Relaxed point defects in Hf7Ni8Sb4Sn4 (I-4m2)

Each is one defect in a periodic cell, named by the atoms that it adds and removes. Nearby atoms may have rearranged, and its site needn't be the most stable one. Unless it was free, the lattice is the bulk crystal's, which may come from another functional.

Sn in place of one Ni atom (Hf28Ni31Sb16Sn17, charge -2), loosely relaxed in r2SCAN+rVV10:
92
Lattice="-8.5134 -8.5134 0 8.5134 -8.5134 0 0 0 12.0705" pbc="T T T"
Sb -2.061 -14.961 0.016
Sb 2.047 -14.973 0.034
Hf 4.255 -12.766 0.005
Sb 2.052 -10.558 0.008
Hf -4.257 -8.514 0.018
Hf 4.254 -8.514 0.02
Sb 2.052 -6.47 0.008
Hf 4.254 -4.261 0.005
Sb -2.059 -2.066 0.016
Sb 2.047 -2.055 0.032
Ni -2.133 -12.764 1.468
Ni 2.137 -12.76 1.47
Ni -6.302 -8.514 1.531
Ni -2.201 -8.514 1.534
Ni 2.201 -8.514 1.546
Ni 6.306 -8.514 1.524
Ni -2.133 -4.264 1.468
Ni 2.137 -4.268 1.47
Sn -8.504 -8.514 2.828
Sn 0.002 -8.514 2.916
Hf 2.125 -14.895 3.029
Sn 0.001 -12.754 3.008
Hf -2.121 -10.636 3.005
Hf 2.139 -10.629 3.023
Hf 6.391 -10.629 3.037
Sn -4.261 -8.514 3.008
Sn 4.262 -8.514 3.027
Hf -2.12 -6.392 3.005
Hf 2.138 -6.399 3.023
Hf 6.391 -6.4 3.038
Sn 0.001 -4.274 3.008
Hf 2.125 -2.134 3.03
Sn 4.266 -4.267 3.101
Sn -4.247 -4.248 3.101
Ni 0.026 -14.864 4.547
Ni -4.198 -10.581 4.466
Ni 4.245 -10.577 4.499
Ni 4.245 -6.452 4.499
Ni -4.198 -6.449 4.467
Ni 0.026 -2.164 4.546
Ni -0.003 -10.623 4.559
Ni -0.003 -6.404 4.559
Hf 8.204 -8.515 5.804
Sb 2.343 -14.51 5.932
Sb 2.34 -2.511 5.935
Sb -2.264 -14.756 6.047
Hf 0.001 -12.76 6.029
Sb -2.195 -10.719 6.03
Sb 2.196 -10.686 6.038
Hf -4.233 -8.516 5.985
Hf -0.002 -8.514 6.037
Hf 4.271 -8.514 6.041
Sb -2.195 -6.308 6.03
Sb 2.197 -6.342 6.038
Hf 0.003 -4.267 6.029
Sb -2.264 -2.273 6.046
Sn -6.686 -8.503 7.481
Ni -2.132 -8.514 7.503
Ni 2.112 -8.514 7.519
Ni -2.065 -12.755 7.577
Ni 2.062 -12.684 7.607
Ni 6.366 -8.514 7.563
Ni -2.064 -4.273 7.576
Ni 2.062 -4.344 7.607
Sn 4.272 -12.735 8.956
Hf -2.127 -10.653 9.049
Hf -2.126 -6.374 9.05
Sn 4.271 -4.292 8.956
Hf -2.136 -14.887 9.054
Hf 2.128 -14.723 9.149
Sn -0.026 -12.741 9.053
Hf 2.115 -10.623 9.073
Sn -4.201 -8.513 9.101
Sn -0.022 -8.514 9.15
Sn 4.242 -8.514 9.074
Hf 2.115 -6.405 9.073
Sn -0.024 -4.285 9.053
Hf 2.129 -2.297 9.141
Hf -2.136 -2.141 9.053
Sn 8.373 -8.514 9.437
Ni -0.01 -10.697 10.54
Ni -0.009 -6.33 10.54
Ni 0.003 -14.783 10.572
Ni -4.253 -10.654 10.608
Ni 4.253 -10.648 10.614
Ni -4.251 -6.374 10.61
Ni 4.252 -6.379 10.615
Ni 0.004 -2.245 10.572
Hf 0.001 -12.749 12.067
Sb -2.054 -10.558 12.068
Sb -2.053 -6.47 12.069
Hf 0.001 -4.279 12.067

Sn in place of one Ni atom (Hf28Ni31Sb16Sn17, charge +3, atomic moments summing to 0.8 μB), loosely relaxed in r2SCAN+rVV10:
92
Lattice="-8.5134 -8.5134 0 8.5134 -8.5134 0 0 0 12.0705" pbc="T T T"
Sb -2.015 -14.995 0.005
Hf 4.266 -8.513 0.02
Hf 4.326 -4.327 0
Hf -4.187 -4.186 0
Sb -2.014 -2.032 0.006
Sn -6.781 -8.513 1.214
Ni -2.14 -12.76 1.478
Ni 2.137 -12.707 1.489
Ni -2.246 -8.513 1.539
Ni 2.199 -8.513 1.547
Ni -2.14 -4.267 1.478
Ni 2.137 -4.319 1.489
Ni 6.328 -8.513 1.56
Sn -0.019 -8.513 2.906
Sn -0.021 -12.739 3.022
Hf 6.336 -10.683 3.018
Hf -2.143 -10.628 3.017
Hf 2.131 -10.61 3.029
Sn -4.293 -8.513 2.999
Sn 4.257 -8.513 3.028
Hf -2.143 -6.398 3.017
Hf 2.13 -6.417 3.029
Hf 6.336 -6.344 3.018
Sn -0.021 -4.288 3.022
Hf 2.129 -14.775 3.065
Sn 4.252 -12.754 3.122
Sn 4.252 -4.272 3.122
Hf 2.13 -2.251 3.065
Sn 8.321 -8.513 3.163
Ni -4.282 -10.565 4.473
Ni 4.256 -10.571 4.506
Ni -4.282 -6.461 4.473
Ni 4.255 -6.456 4.506
Ni 0.006 -14.89 4.575
Ni -0.016 -10.625 4.562
Ni -0.016 -6.401 4.562
Ni 0.007 -2.136 4.575
Sb 2.203 -14.81 6.03
Hf -0.004 -12.754 6.05
Sb -2.219 -10.718 6.027
Sb 2.199 -10.709 6.036
Hf -4.259 -8.513 6.019
Hf -0.005 -8.513 6.033
Hf 4.259 -8.513 6.037
Sb -2.219 -6.308 6.027
Sb 2.198 -6.317 6.036
Sb 6.306 -6.305 6.044
Hf -0.004 -4.272 6.05
Sb -2.206 -2.207 6.043
Sb 2.203 -2.217 6.03
Hf -8.502 -8.513 6.124
Ni -6.388 -8.513 7.497
Ni -2.134 -8.513 7.49
Ni 2.12 -8.513 7.501
Ni 6.41 -8.513 7.528
Ni -2.056 -12.764 7.57
Ni 2.057 -12.762 7.563
Ni -2.056 -4.262 7.57
Ni 2.057 -4.265 7.563
Sn 4.259 -12.755 8.942
Sn 4.259 -4.271 8.942
Hf 2.124 -14.885 8.99
Sn 0.003 -12.75 9.048
Hf -2.121 -10.646 9.042
Sn -4.258 -8.513 9.027
Hf -2.121 -6.38 9.042
Sn 0.003 -4.277 9.048
Hf 2.124 -2.141 8.99
Hf -2.108 -14.882 9.055
Hf 2.127 -10.634 9.053
Sn -0.004 -8.513 9.13
Sn 4.265 -8.513 9.052
Hf 2.127 -6.392 9.053
Hf -2.107 -2.144 9.055
Sn -8.499 -8.513 9.198
Ni 0.019 -14.803 10.536
Ni -0.008 -10.692 10.526
Ni -0.008 -6.334 10.526
Ni 0.019 -2.223 10.536
Ni -4.247 -10.66 10.587
Ni 4.283 -10.633 10.601
Ni -4.247 -6.366 10.587
Ni 4.283 -6.394 10.601
Sb 2.126 -14.638 11.926
Sb 2.126 -2.389 11.927
Hf -4.216 -8.513 12
Hf -0.048 -12.702 12.065
Sb -2.06 -10.545 12.062
Sb 2.05 -10.532 12.064
Sb -2.059 -6.481 12.062
Sb 2.05 -6.495 12.064
Hf -0.048 -4.324 12.065

Sn in place of one Ni atom (Hf28Ni31Sb16Sn17, charge +1, atomic moments summing to 2.3 μB), loosely relaxed in r2SCAN+rVV10:
92
Lattice="-8.5134 -8.5134 0 8.5134 -8.5134 0 0 0 12.0705" pbc="T T T"
Sb -2.009 -14.998 0.006
Hf 4.27 -8.513 0.021
Sb -2.009 -2.029 0.006
Sn -6.81 -8.513 1.284
Ni -2.137 -12.762 1.473
Ni 2.135 -12.703 1.484
Ni -2.256 -8.513 1.532
Ni 2.199 -8.513 1.548
Ni -2.136 -4.264 1.473
Ni 2.135 -4.323 1.484
Ni 6.323 -8.513 1.556
Sn -0.024 -8.513 2.899
Sn -0.025 -12.735 3.022
Hf 6.335 -10.684 3.02
Hf -2.153 -10.629 3.009
Hf 2.131 -10.615 3.026
Sn -4.3 -8.513 3.011
Sn 4.258 -8.513 3.027
Hf -2.153 -6.397 3.009
Hf 2.13 -6.411 3.026
Hf 6.335 -6.342 3.02
Sn -0.025 -4.291 3.022
Hf 2.106 -14.776 3.06
Sn 4.248 -12.76 3.126
Sn 4.247 -4.266 3.126
Hf 2.106 -2.25 3.06
Sn 8.289 -8.513 3.21
Ni -4.275 -10.565 4.477
Ni 4.25 -10.57 4.508
Ni -4.274 -6.462 4.477
Ni 4.25 -6.456 4.508
Ni -0.009 -14.873 4.592
Ni -0.017 -10.621 4.559
Ni -0.017 -6.405 4.559
Ni -0.009 -2.154 4.591
Sb 2.204 -14.803 6.024
Hf -0.002 -12.754 6.049
Sb -2.221 -10.717 6.023
Sb 2.198 -10.707 6.036
Hf -4.268 -8.513 6.017
Hf -0.007 -8.513 6.029
Hf 4.264 -8.513 6.036
Sb -2.221 -6.309 6.023
Sb 2.197 -6.319 6.036
Sb 6.303 -6.303 6.049
Hf -0.003 -4.272 6.049
Sb -2.21 -2.21 6.049
Sb 2.204 -2.224 6.024
Hf -8.504 -8.513 6.126
Ni -6.385 -8.513 7.506
Ni -2.129 -8.513 7.486
Ni 2.121 -8.513 7.5
Ni 6.403 -8.513 7.533
Ni -2.049 -12.762 7.569
Ni 2.06 -12.757 7.563
Ni -2.049 -4.264 7.569
Ni 2.06 -4.269 7.563
Sn 4.267 -12.755 8.936
Sn 4.267 -4.271 8.936
Hf 2.129 -14.888 8.988
Hf -2.113 -10.649 9.036
Sn -4.249 -8.513 9.027
Hf -2.113 -6.377 9.036
Hf 2.129 -2.139 8.988
Hf -2.105 -14.886 9.058
Sn 0.008 -12.756 9.05
Hf 2.132 -10.639 9.054
Sn 0.001 -8.513 9.129
Sn 4.264 -8.513 9.052
Hf 2.132 -6.387 9.054
Sn 0.008 -4.27 9.05
Hf -2.105 -2.14 9.058
Sn -8.499 -8.513 9.204
Ni 0.025 -14.807 10.537
Ni -0.002 -10.692 10.524
Ni -0.002 -6.333 10.525
Ni 0.025 -2.219 10.537
Ni -4.223 -10.66 10.564
Ni 4.282 -10.631 10.6
Ni -4.223 -6.366 10.564
Ni 4.282 -6.396 10.6
Sb 2.151 -14.654 11.913
Sb 2.151 -2.372 11.913
Hf -4.249 -8.513 12.008
Hf -0.034 -12.713 12.062
Hf 4.319 -12.703 12.068
Sb -2.061 -10.546 12.055
Sb 2.052 -10.532 12.064
Sb -2.062 -6.479 12.055
Sb 2.052 -6.494 12.064
Hf -0.034 -4.313 12.062
Hf 4.319 -4.323 12.068

Sb in place of one Ni atom (Hf28Ni31Sb17Sn16, charge -1), loosely relaxed in r2SCAN+rVV10:
92
Lattice="-8.5134 -8.5134 0 8.5134 -8.5134 0 0 0 12.0705" pbc="T T T"
Sb -2.047 -14.963 0.009
Hf -4.249 -12.773 0.013
Sb -6.445 -10.575 0.01
Sb -2.043 -10.564 0.007
Sb 2.058 -10.561 0.015
Hf -4.234 -8.514 0.031
Hf 4.254 -8.514 0.019
Sb -6.445 -6.453 0.011
Sb -2.042 -6.464 0.008
Sb 2.057 -6.466 0.016
Hf -4.248 -4.254 0.014
Hf 0.014 -4.274 -0.001
Sb -2.045 -2.064 0.009
Ni -2.126 -12.77 1.469
Ni 2.147 -12.761 1.475
Ni -6.288 -8.514 1.525
Ni -2.191 -8.514 1.548
Ni 2.207 -8.514 1.549
Ni 6.303 -8.514 1.517
Ni -2.126 -4.258 1.47
Ni 2.147 -4.266 1.475
Sn -8.499 -8.514 2.759
Sn 0.01 -8.514 2.924
Hf 2.129 -14.896 3.028
Sn 0.003 -12.747 3.004
Hf -2.115 -10.629 3.014
Hf 2.138 -10.632 3.027
Hf 6.387 -10.632 3.028
Sn -4.256 -8.514 3.041
Sn 4.261 -8.514 3.022
Hf -2.114 -6.398 3.013
Hf 2.138 -6.396 3.027
Hf 6.386 -6.396 3.028
Sn 0.004 -4.281 3.005
Hf 2.129 -2.132 3.029
Sn -4.243 -12.772 3.104
Sn -4.243 -4.255 3.104
Ni 0.007 -14.855 4.529
Ni -4.198 -10.573 4.479
Ni 4.243 -10.574 4.494
Ni -4.196 -6.455 4.478
Ni 4.243 -6.453 4.495
Ni 0.008 -2.174 4.53
Ni 0.003 -10.623 4.567
Ni 0.003 -6.405 4.567
Hf 8.02 -8.515 5.668
Sb 2.383 -14.439 5.915
Sb 2.379 -2.583 5.918
Hf 0.003 -12.76 6.033
Sb -2.198 -10.693 6.042
Sb 2.197 -10.688 6.049
Hf 0.008 -8.514 6.045
Hf 4.258 -8.514 6.039
Sb -2.197 -6.335 6.042
Sb 2.197 -6.339 6.049
Hf 0.003 -4.267 6.034
Hf -4.325 -8.514 6.111
Sb 6.209 -6.21 6.059
Sb -2.304 -2.305 6.058
Sb -6.936 -8.506 7.329
Ni -2.094 -8.514 7.508
Ni 2.118 -8.514 7.524
Ni -2.061 -12.741 7.587
Ni 2.073 -12.682 7.62
Ni 6.331 -8.514 7.566
Ni -2.06 -4.287 7.587
Ni 2.073 -4.345 7.619
Sn 4.261 -12.763 8.974
Sn 4.26 -4.264 8.974
Hf -2.143 -14.861 9.057
Hf 2.16 -14.845 9.06
Sn 0.005 -12.759 9.05
Hf -2.11 -10.646 9.067
Hf 2.122 -10.621 9.081
Sn -4.15 -8.514 9.133
Sn 4.242 -8.514 9.08
Hf -2.11 -6.381 9.067
Hf 2.122 -6.406 9.08
Sn 0.006 -4.269 9.05
Hf -2.143 -2.167 9.056
Hf 2.16 -2.179 9.056
Sn -0.008 -8.514 9.16
Sn 8.307 -8.515 9.483
Ni 0.004 -10.707 10.547
Ni 0.004 -6.321 10.547
Ni 0.022 -14.792 10.558
Ni -4.24 -10.67 10.636
Ni 4.262 -10.652 10.62
Ni -4.239 -6.357 10.637
Ni 4.261 -6.375 10.62
Ni 0.024 -2.237 10.557
Hf 0.014 -12.754 12.069

Sb in place of one Ni atom (Hf28Ni31Sb17Sn16, charge -3), loosely relaxed in r2SCAN+rVV10:
92
Lattice="-8.5134 -8.5134 0 8.5134 -8.5134 0 0 0 12.0705" pbc="T T T"
Hf -4.195 -12.815 0.005
Sb 2.066 -10.544 0.001
Hf 4.296 -8.513 0.018
Sb 2.066 -6.483 0.001
Hf -4.197 -4.213 0.005
Hf -4.383 -8.513 0.085
Sb -7.959 -8.52 0.852
Ni -2.11 -12.761 1.479
Ni 2.145 -12.728 1.478
Ni -2.218 -8.513 1.525
Ni 2.222 -8.513 1.546
Ni -2.11 -4.265 1.479
Ni 2.146 -4.299 1.478
Ni 6.392 -8.513 1.554
Hf -6.439 -10.471 2.884
Sn -0.003 -8.513 2.895
Hf -6.438 -6.555 2.886
Hf -2.152 -14.838 3.027
Sn 0.035 -12.778 3.027
Hf -2.142 -10.637 3.002
Hf 2.153 -10.625 3.014
Sn -4.284 -8.513 3.006
Sn 4.289 -8.513 3.023
Hf -2.142 -6.389 3.002
Hf 2.153 -6.401 3.014
Sn 0.035 -4.248 3.027
Hf -2.152 -2.188 3.027
Sn -4.293 -4.294 3.116
Sn 4.219 -4.218 3.117
Sn 8.295 -8.512 3.418
Ni -4.265 -10.562 4.483
Ni 4.264 -10.584 4.501
Ni -4.266 -6.464 4.483
Ni 4.264 -6.442 4.501
Ni -0.007 -14.843 4.641
Ni 0.005 -10.625 4.556
Ni 0.005 -6.4 4.556
Ni -0.007 -2.182 4.64
Sb 2.212 -14.805 6.001
Sb -2.221 -10.722 6.018
Sb 2.216 -10.707 6.034
Hf -4.276 -8.513 6.019
Hf 0.003 -8.513 6.019
Hf 4.284 -8.513 6.028
Sb -2.22 -6.304 6.018
Sb 2.215 -6.318 6.034
Sb 2.212 -2.22 6.001
Sb -2.206 -14.796 6.055
Hf 0.01 -12.746 6.061
Hf 0.01 -4.279 6.061
Sb -2.206 -2.231 6.054
Hf -8.486 -8.513 6.205
Ni -6.358 -8.513 7.548
Ni -2.111 -8.513 7.486
Ni 2.134 -8.513 7.494
Ni 6.395 -8.513 7.541
Ni -2.038 -12.758 7.576
Ni 2.08 -12.758 7.565
Ni -2.038 -4.268 7.576
Ni 2.08 -4.267 7.565
Sn -4.228 -12.777 8.941
Sn -4.228 -4.249 8.941
Hf -6.358 -10.653 9.026
Hf -2.091 -10.648 9.038
Hf -6.359 -6.373 9.027
Hf -2.091 -6.378 9.039
Hf -2.096 -14.894 9.063
Sn 0.022 -12.763 9.057
Hf 2.141 -10.65 9.054
Sn -4.223 -8.513 9.075
Sn 0.023 -8.513 9.128
Sn 4.263 -8.513 9.054
Hf 2.141 -6.376 9.054
Sn 0.022 -4.263 9.057
Hf -2.096 -2.133 9.063
Sn -8.492 -8.513 9.231
Ni 0.035 -14.806 10.539
Ni 0.021 -10.692 10.529
Ni 0.021 -6.334 10.529
Ni 0.036 -2.22 10.54
Ni -4.18 -10.664 10.554
Ni 4.267 -10.639 10.594
Ni -4.182 -6.363 10.555
Ni 4.267 -6.388 10.594
Sb 2.207 -14.771 11.975
Sb 2.211 -2.259 11.974
Sb -2.049 -14.959 12.053
Hf 0.004 -12.739 12.068
Sb -2.054 -10.542 12.057
Sb -2.054 -6.485 12.057
Hf 0.005 -4.288 12.068
Sb -2.05 -2.069 12.053

Sb in place of one Ni atom (Hf28Ni31Sb17Sn16, charge +2, atomic moments summing to 0.8 μB), loosely relaxed in r2SCAN+rVV10:
92
Lattice="-8.5134 -8.5134 0 8.5134 -8.5134 0 0 0 12.0705" pbc="T T T"
Sb -1.999 -14.998 0.01
Hf 4.274 -8.517 0.023
Sb -1.994 -2.029 0.01
Ni -2.139 -12.759 1.469
Ni 2.14 -12.686 1.484
Ni -2.291 -8.515 1.526
Ni 2.2 -8.523 1.55
Sb -6.704 -8.411 1.487
Ni 2.139 -4.372 1.492
Ni -2.127 -4.269 1.468
Ni 6.326 -8.514 1.57
Sn -0.035 -8.517 2.892
Hf -2.181 -14.842 3.017
Sn -0.042 -12.715 3.018
Hf -2.163 -10.637 2.998
Hf 2.131 -10.613 3.031
Sn 4.26 -8.516 3.03
Hf -2.146 -6.386 3.006
Hf 2.129 -6.429 3.03
Sn -0.02 -4.302 3.017
Hf 2.111 -2.285 3.041
Hf -2.173 -2.183 3.012
Hf 2.104 -14.665 3.135
Sn 4.269 -12.745 3.123
Sn -4.268 -8.495 3.053
Sn 4.245 -4.276 3.118
Sn 8.252 -8.511 3.225
Ni -4.287 -10.563 4.467
Ni 4.259 -10.569 4.509
Ni -4.268 -6.45 4.49
Ni 4.255 -6.458 4.508
Ni -0.009 -14.88 4.597
Ni -0.021 -10.618 4.556
Ni -0.017 -6.408 4.558
Ni 0.005 -2.145 4.58
Hf 0.005 -12.752 6.047
Sb -2.219 -10.721 6.014
Sb 2.202 -10.708 6.035
Hf -4.256 -8.514 6.037
Hf -0.001 -8.515 6.029
Hf 4.265 -8.515 6.04
Sb -2.209 -6.31 6.025
Sb 2.199 -6.322 6.035
Hf 0.003 -4.273 6.049
Sb -2.205 -2.209 6.049
Sb 2.206 -2.218 6.031
Sb 2.211 -14.812 6.053
Hf -8.496 -8.515 6.145
Sb 6.302 -6.306 6.053
Ni -6.379 -8.521 7.507
Ni -2.124 -8.515 7.485
Ni 2.126 -8.516 7.498
Ni 6.411 -8.517 7.534
Ni -2.037 -12.77 7.557
Ni 2.065 -12.756 7.566
Ni -2.041 -4.262 7.567
Ni 2.062 -4.274 7.56
Sn 4.278 -4.281 8.916
Sn -4.24 -4.243 8.933
Sn 0.013 -12.757 9.047
Hf -2.1 -10.655 9.023
Sn -4.24 -8.521 9.029
Hf -6.378 -6.377 8.99
Hf -2.108 -6.378 9.035
Hf 2.143 -2.158 9.003
Hf -2.1 -14.889 9.058
Hf 2.138 -10.639 9.053
Sn 0.005 -8.514 9.125
Sn 4.271 -8.518 9.05
Hf 2.138 -6.391 9.054
Sn 0.013 -4.272 9.051
Hf -2.095 -2.142 9.062
Sn -8.486 -8.517 9.203
Ni 0.031 -14.806 10.534
Ni -4.186 -10.682 10.527
Ni 0.001 -10.693 10.523
Ni -0.001 -6.338 10.521
Ni 0.035 -2.216 10.542
Ni 4.291 -10.63 10.599
Ni -4.216 -6.374 10.562
Ni 4.289 -6.408 10.594
Sb 2.159 -14.602 11.884
Sb 2.191 -2.423 11.907
Sb -2.069 -10.542 12.045
Hf -4.305 -8.549 12.004
Hf 4.319 -4.344 12.046
Hf -0.034 -12.705 12.062
Sb 2.056 -10.525 12.059
Sb -2.07 -6.49 12.051
Sb 2.051 -6.517 12.061
Hf -0.013 -4.321 12.058
Hf -4.182 -4.181 12.063

Sb in place of one Ni atom (Hf28Ni31Sb17Sn16, charge -2, atomic moments summing to 0.8 μB), loosely relaxed in r2SCAN+rVV10:
92
Lattice="-8.5134 -8.5134 0 8.5134 -8.5134 0 0 0 12.0705" pbc="T T T"
Sb -2.048 -14.962 0.009
Hf -4.247 -12.775 0.014
Hf 0.013 -12.752 0.001
Sb -6.442 -10.578 0.007
Sb -2.042 -10.563 0.008
Sb 2.059 -10.561 0.014
Hf -4.234 -8.514 0.031
Hf 4.256 -8.514 0.018
Sb -6.442 -6.45 0.008
Sb -2.042 -6.464 0.008
Sb 2.059 -6.466 0.014
Hf -4.247 -4.253 0.015
Hf 0.012 -4.275 0.001
Sb -2.047 -2.066 0.009
Ni -2.125 -12.77 1.472
Ni 2.147 -12.76 1.476
Ni -6.286 -8.514 1.522
Ni -2.19 -8.514 1.549
Ni 2.206 -8.514 1.548
Ni 6.3 -8.514 1.517
Ni -2.125 -4.258 1.472
Ni 2.147 -4.268 1.475
Sn -8.498 -8.514 2.757
Sn 0.01 -8.514 2.926
Sn 0.003 -12.747 3.006
Hf -2.113 -10.631 3.014
Hf 2.138 -10.633 3.026
Hf 6.387 -10.632 3.029
Sn -4.255 -8.513 3.045
Sn 4.258 -8.514 3.024
Hf -6.384 -6.383 3.026
Hf -2.114 -6.397 3.014
Hf 2.137 -6.395 3.026
Hf 6.387 -6.396 3.03
Sn 0.003 -4.281 3.006
Hf 2.129 -2.131 3.026
Sn -4.242 -12.772 3.106
Sn -4.242 -4.255 3.106
Ni 0.006 -14.852 4.523
Ni -4.191 -10.575 4.476
Ni 4.238 -10.575 4.493
Ni -4.191 -6.452 4.477
Ni 4.238 -6.453 4.493
Ni 0.007 -2.176 4.523
Ni 0.006 -10.622 4.568
Ni 0.005 -6.405 4.568
Hf 7.997 -8.514 5.656
Sb 2.381 -14.449 5.909
Sb 2.38 -2.577 5.909
Hf 0.004 -12.762 6.034
Sb -2.198 -10.693 6.042
Sb 2.198 -10.69 6.049
Hf 0.006 -8.514 6.045
Hf 4.267 -8.514 6.04
Sb -2.198 -6.334 6.042
Sb 2.198 -6.337 6.049
Hf 0.004 -4.266 6.035
Sb -2.306 -2.319 6.05
Sb -2.306 -14.708 6.05
Hf -4.343 -8.513 6.121
Sb -6.962 -8.511 7.308
Ni -2.093 -8.514 7.508
Ni 2.12 -8.514 7.52
Ni -2.058 -12.738 7.589
Ni 2.074 -12.69 7.618
Ni 6.329 -8.514 7.564
Ni -2.058 -4.289 7.589
Ni 2.074 -4.337 7.618
Sn -4.25 -12.774 8.977
Hf -6.353 -10.662 9.047
Hf -6.353 -6.364 9.049
Sn -4.25 -4.253 8.977
Hf -2.141 -14.875 9.053
Sn 0.007 -12.767 9.053
Hf -2.109 -10.645 9.068
Hf 2.124 -10.626 9.078
Sn -4.151 -8.514 9.142
Sn 4.238 -8.514 9.08
Hf -2.109 -6.382 9.068
Hf 2.123 -6.401 9.078
Sn 0.008 -4.26 9.053
Hf -2.14 -2.152 9.053
Sn -0.004 -8.514 9.158
Sn 8.312 -8.514 9.525
Ni 0.006 -10.706 10.545
Ni 0.006 -6.321 10.545
Ni 0.022 -14.785 10.571
Ni -4.233 -10.675 10.642
Ni 4.26 -10.652 10.62
Ni -4.233 -6.353 10.642
Ni 4.259 -6.376 10.62
Ni 0.022 -2.243 10.571
